Relaxed structures: Fm-3m MgSe(100) on Cmm2 V2MoO8(100)

5 cells of MgSe(100) on 1 of V2MoO8(100), with [011] along [001]; the film is strained by +3.8% and −0.4% in the plane and −0.8% along its normal. The learned potential PET-MAD placed the film on the substrate, for up to three pairs of terminations. DFT then relaxed up to 6 Å on each side of the interface, with the rest of the substrate held and the rest of the film rigid, and the same atoms of each slab alone.

The interface (35 Mg, 13 Mo, 104 O, 35 Se and 26 V atoms), relaxed in r2SCAN+rVV10:
213
Lattice="3.9991 0 0 0 19.1983 0 0 0 56" pbc="T T F"
O 3.486 1.674 7.38
O 3.484 17.525 7.385
O 1.472 3.381 7.92
O 3.727 9.612 7.918
O 1.473 15.827 7.922
O 1.52 0.001 7.954
Mo 3.8 0.003 8.008
O 3.595 5.207 8.098
O 3.597 13.999 8.068
V 3.875 3.482 8.189
V 3.876 15.718 8.184
Mo 3.969 9.612 9.578
O 3.65 11.565 9.749
O 1.55 13.339 9.75
O 3.517 0.009 9.773
O 1.554 5.885 9.76
V 3.955 6.003 9.759
O 3.65 7.66 9.75
O 1.689 9.612 9.755
V 3.952 13.222 9.751
O 3.697 3.394 9.857
O 3.695 15.767 9.858
O 3.665 5.457 11.543
O 3.664 13.741 11.546
O 1.63 19.196 11.579
Mo 3.936 -0.001 11.67
V 0.039 3.548 11.735
O 1.622 3.538 11.705
O 3.606 9.604 11.673
V 0.038 15.648 11.736
O 1.62 15.661 11.709
O 3.609 1.826 11.797
O 3.604 17.372 11.781
O 3.535 0 13.457
O 3.65 4.011 13.457
O 1.577 5.998 13.457
V 3.973 5.99 13.457
O 3.604 7.723 13.457
O 1.603 9.599 13.457
Mo 3.897 9.599 13.457
O 3.604 11.476 13.457
O 1.577 13.2 13.457
V 3.973 13.208 13.457
O 3.65 15.187 13.457
O 1.603 0 15.284
Mo 3.897 0 15.284
O 3.604 1.877 15.284
O 1.577 3.601 15.284
V 3.973 3.609 15.284
O 3.65 5.588 15.284
O 3.535 9.599 15.284
O 3.65 13.61 15.284
O 1.577 15.597 15.284
V 3.973 15.589 15.284
O 3.604 17.322 15.284
O 3.535 0 17.111
O 3.65 4.011 17.111
O 1.577 5.998 17.111
V 3.973 5.99 17.111
O 3.604 7.723 17.111
O 1.603 9.599 17.111
Mo 3.897 9.599 17.111
O 3.604 11.476 17.111
O 1.577 13.2 17.111
V 3.973 13.208 17.111
O 3.65 15.187 17.111
O 1.603 0 18.938
Mo 3.897 0 18.938
O 3.604 1.877 18.938
O 1.577 3.601 18.938
V 3.973 3.609 18.938
O 3.65 5.588 18.938
O 3.535 9.599 18.938
O 3.65 13.61 18.938
O 1.577 15.597 18.938
V 3.973 15.589 18.938
O 3.604 17.322 18.938
O 3.535 0 20.765
O 3.65 4.011 20.765
O 1.577 5.998 20.765
V 3.973 5.99 20.765
O 3.604 7.723 20.765
O 1.603 9.599 20.765
Mo 3.897 9.599 20.765
O 3.604 11.476 20.765
O 1.577 13.2 20.765
V 3.973 13.208 20.765
O 3.65 15.187 20.765
O 1.603 0 22.592
Mo 3.897 0 22.592
O 3.604 1.877 22.592
O 1.577 3.601 22.592
V 3.973 3.609 22.592
O 3.65 5.588 22.592
O 3.535 9.599 22.592
O 3.65 13.61 22.592
O 1.577 15.597 22.592
V 3.973 15.589 22.592
O 3.604 17.322 22.592
O 3.535 0 24.419
O 3.65 4.011 24.419
O 1.577 5.998 24.419
V 3.973 5.99 24.419
O 3.604 7.723 24.419
O 1.603 9.599 24.419
Mo 3.897 9.599 24.419
O 3.604 11.476 24.419
O 1.577 13.2 24.419
V 3.973 13.208 24.419
O 3.65 15.187 24.419
Mo 3.921 0 26.191
O 3.615 1.851 26.235
V 0.008 3.58 26.154
O 1.594 3.568 26.194
V 0.008 15.618 26.154
O 1.594 15.63 26.194
O 3.615 17.347 26.235
O 1.626 0 26.275
O 3.663 5.543 26.289
O 3.589 9.6 26.264
O 3.663 13.656 26.289
O 3.621 3.805 28.009
O 3.62 15.394 28.009
O 3.608 0.001 28.147
O 1.549 5.907 28.131
V 3.952 5.968 28.096
O 3.615 7.646 28.145
O 1.595 9.6 28.143
O 3.615 11.554 28.145
V 3.952 13.232 28.098
O 1.549 13.294 28.133
Mo 3.885 9.6 28.225
O 1.629 3.325 29.567
O 1.628 15.877 29.565
O 1.698 0.002 29.695
V 0.055 3.533 29.675
V 0.054 15.668 29.674
Mo 0.016 0.002 29.869
O 3.693 5.302 29.943
O 3.693 13.899 29.944
O 3.571 9.6 29.95
O 3.574 1.77 30.392
O 3.574 17.432 30.393
Mg 3.349 5.925 31.856
Mg 3.313 9.602 31.928
Mg 3.347 13.28 31.858
Se 1.343 7.673 32.147
Se 1.341 11.53 32.147
Mg 3.079 2.001 32.429
Se 1.079 3.85 32.378
Se 1.083 15.353 32.378
Mg 3.081 17.203 32.429
Se 1.156 0.002 32.512
Mg 1.194 7.697 34.828
Mg 1.193 11.507 34.828
Se 3.221 9.602 34.942
Mg 1.089 3.931 35.029
Se 3.133 5.789 35.007
Se 3.133 13.415 35.006
Mg 1.089 15.273 35.029
Mg 1.046 0.003 35.1
Se 3.064 1.942 35.074
Se 3.065 17.262 35.074
Se 1.126 0.004 37.713
Mg 3.126 1.923 37.713
Se 1.126 3.843 37.713
Mg 3.126 5.763 37.713
Se 1.126 7.683 37.713
Mg 3.126 9.603 37.713
Se 1.126 11.523 37.713
Mg 3.126 13.442 37.713
Se 1.126 15.362 37.713
Mg 3.126 17.282 37.713
Mg 1.126 0.004 40.418
Se 3.126 1.923 40.418
Mg 1.126 3.843 40.418
Se 3.126 5.763 40.418
Mg 1.126 7.683 40.418
Se 3.126 9.603 40.418
Mg 1.126 11.523 40.418
Se 3.126 13.442 40.418
Mg 1.126 15.362 40.418
Se 3.126 17.282 40.418
Se 1.126 0.004 43.122
Mg 3.126 1.923 43.122
Se 1.126 3.843 43.122
Mg 3.126 5.763 43.122
Se 1.126 7.683 43.122
Mg 3.126 9.603 43.122
Se 1.126 11.523 43.122
Mg 3.126 13.442 43.122
Se 1.126 15.362 43.122
Mg 3.126 17.282 43.122
Se 3.124 1.92 45.787
Se 3.124 5.76 45.787
Se 3.124 9.599 45.787
Se 3.124 13.439 45.787
Se 3.124 17.279 45.787
Mg 1.13 0.005 45.885
Mg 1.13 3.845 45.885
Mg 1.13 7.685 45.885
Mg 1.13 11.524 45.885
Mg 1.13 15.364 45.885
Mg 3.13 1.922 48.397
Mg 3.13 5.762 48.397
Mg 3.13 9.601 48.397
Mg 3.13 13.441 48.397
Mg 3.13 17.281 48.397
Se 1.13 3.837 48.6
Se 1.13 7.677 48.6
Se 1.13 11.516 48.6
Se 1.13 15.356 48.6
Se 1.13 19.196 48.6

The strained slab of Fm-3m MgSe(100) alone (35 Mg and 35 Se atoms), relaxed in r2SCAN+rVV10:
70
Lattice="3.9991 0 0 0 19.1983 0 0 0 30.24" pbc="T T F"
Se 1.153 0.005 6.917
Se 1.153 3.844 6.917
Se 1.153 7.684 6.917
Se 1.153 11.524 6.917
Se 1.153 15.363 6.917
Mg 3.152 1.925 7.142
Mg 3.152 5.765 7.142
Mg 3.152 9.604 7.142
Mg 3.152 13.444 7.142
Mg 3.152 17.284 7.142
Mg 1.154 0.005 9.651
Se 3.153 1.925 9.74
Mg 1.154 3.845 9.651
Se 3.153 5.764 9.74
Mg 1.154 7.685 9.651
Se 3.153 9.604 9.74
Mg 1.154 11.524 9.651
Se 3.153 13.444 9.74
Mg 1.154 15.364 9.651
Se 3.153 17.284 9.74
Se 1.155 0.007 12.415
Mg 3.154 1.927 12.415
Se 1.155 3.847 12.415
Mg 3.154 5.767 12.415
Se 1.155 7.686 12.415
Mg 3.154 9.606 12.415
Se 1.155 11.526 12.415
Mg 3.154 13.446 12.415
Se 1.155 15.366 12.415
Mg 3.154 17.286 12.415
Mg 1.155 0.007 15.12
Se 3.154 1.927 15.12
Mg 1.155 3.847 15.12
Se 3.154 5.767 15.12
Mg 1.155 7.686 15.12
Se 3.154 9.606 15.12
Mg 1.155 11.526 15.12
Se 3.154 13.446 15.12
Mg 1.155 15.366 15.12
Se 3.154 17.286 15.12
Se 1.155 0.007 17.825
Mg 3.154 1.927 17.825
Se 1.155 3.847 17.825
Mg 3.154 5.767 17.825
Se 1.155 7.686 17.825
Mg 3.154 9.606 17.825
Se 1.155 11.526 17.825
Mg 3.154 13.446 17.825
Se 1.155 15.366 17.825
Mg 3.154 17.286 17.825
Se 3.153 1.923 20.489
Se 3.153 5.763 20.489
Se 3.153 9.603 20.489
Se 3.153 13.442 20.489
Se 3.153 17.282 20.489
Mg 1.159 0.009 20.588
Mg 1.159 3.849 20.588
Mg 1.159 7.688 20.588
Mg 1.159 11.528 20.588
Mg 1.159 15.367 20.588
Mg 3.159 1.925 23.099
Mg 3.159 5.765 23.099
Mg 3.159 9.605 23.099
Mg 3.159 13.444 23.099
Mg 3.159 17.284 23.099
Se 1.159 0.001 23.303
Se 1.159 3.841 23.303
Se 1.159 7.68 23.303
Se 1.159 11.52 23.303
Se 1.159 15.36 23.303
